Relaxed structures: Imm2 Cu2SnTe3(010) on Fm-3m Au(100)

2 cells of Cu2SnTe3(010) on 6 of Au(100), with [001] along [011]; the film is strained by +0.3% and −3.7% in the plane and +2.0% along its normal. The learned potential PET-MAD placed the film on the substrate, for up to three pairs of terminations. DFT then relaxed up to 6 Å on each side of the interface, with the rest of the substrate held and the rest of the film rigid, and the same atoms of each slab alone.

The interface (36 Au, 8 Cu, 4 Sn and 12 Te atoms), relaxed in r2SCAN+rVV10:
60
Lattice="5.8147 0 0 0 8.722 0 0 0 38.4" pbc="T T F"
Au 1.456 1.448 7.173
Au 4.364 1.448 7.173
Au 1.456 4.355 7.173
Au 4.364 4.355 7.173
Au 1.456 7.262 7.173
Au 4.364 7.262 7.173
Au 0.001 2.9 9.21
Au 2.908 2.9 9.21
Au 0.001 5.807 9.21
Au 2.908 5.807 9.21
Au 0.001 8.715 9.21
Au 2.908 8.715 9.21
Au 1.46 1.457 11.278
Au 4.368 1.457 11.278
Au 1.46 4.364 11.278
Au 4.368 4.364 11.278
Au 1.46 7.271 11.278
Au 4.368 7.271 11.278
Au 5.813 0 13.316
Au 0.014 2.911 13.32
Au 2.906 2.91 13.305
Au 2.901 5.827 13.326
Au 5.813 5.823 13.317
Au 2.901 8.717 13.326
Au 4.355 1.458 15.34
Au 4.355 4.362 15.339
Au 1.451 1.444 15.384
Au 1.451 4.375 15.382
Au 1.415 7.272 15.405
Au 4.335 7.272 15.387
Au 2.903 0.013 17.444
Au 5.649 0.011 17.421
Au 0.021 2.912 17.401
Au 2.992 2.906 17.376
Au 2.904 5.801 17.438
Au 5.651 5.818 17.419
Cu 2.74 7.255 19.639
Te 1.16 0.59 19.668
Te 1.161 5.189 19.657
Cu 2.13 2.889 19.832
Te 3.53 2.889 22.02
Sn 5.41 0.705 22.101
Sn 5.416 5.068 22.097
Te 3.575 7.246 22.061
Cu 2.333 2.885 24.306
Cu 2.299 7.246 24.323
Te 1.024 0.714 24.487
Te 1.024 5.056 24.487
Te 3.923 2.884 26.323
Te 3.923 7.245 26.323
Cu 5.221 0.703 26.433
Cu 5.221 5.064 26.433
Te 0.676 0.709 28.66
Sn 2.497 2.887 28.727
Te 0.676 5.07 28.66
Sn 2.497 7.248 28.727
Cu 4.747 0.704 30.477
Cu 4.747 5.065 30.477
Te 3.712 2.886 31.19
Te 3.712 7.247 31.19

The strained slab of Imm2 Cu2SnTe3(010) alone (8 Cu, 4 Sn and 12 Te atoms), relaxed in r2SCAN+rVV10:
24
Lattice="5.8147 0 0 0 8.722 0 0 0 25.6" pbc="T T F"
Te 0.797 0.696 7.01
Te 0.797 5.057 7.01
Cu 1.818 2.876 7.755
Cu 1.818 7.237 7.755
Sn 5.371 0.696 9.459
Sn 5.371 5.057 9.46
Te 3.544 2.876 9.575
Te 3.544 7.238 9.575
Cu 2.267 2.876 11.788
Cu 2.267 7.237 11.789
Te 0.975 0.696 11.856
Te 0.975 5.057 11.856
Te 3.897 2.875 13.743
Te 3.897 7.236 13.743
Cu 5.195 0.693 13.854
Cu 5.195 5.054 13.854
Te 0.651 0.7 16.081
Sn 2.471 2.878 16.147
Te 0.651 5.061 16.081
Sn 2.471 7.239 16.147
Cu 4.721 0.695 17.898
Cu 4.721 5.056 17.898
Te 3.686 2.877 18.61
Te 3.686 7.238 18.61
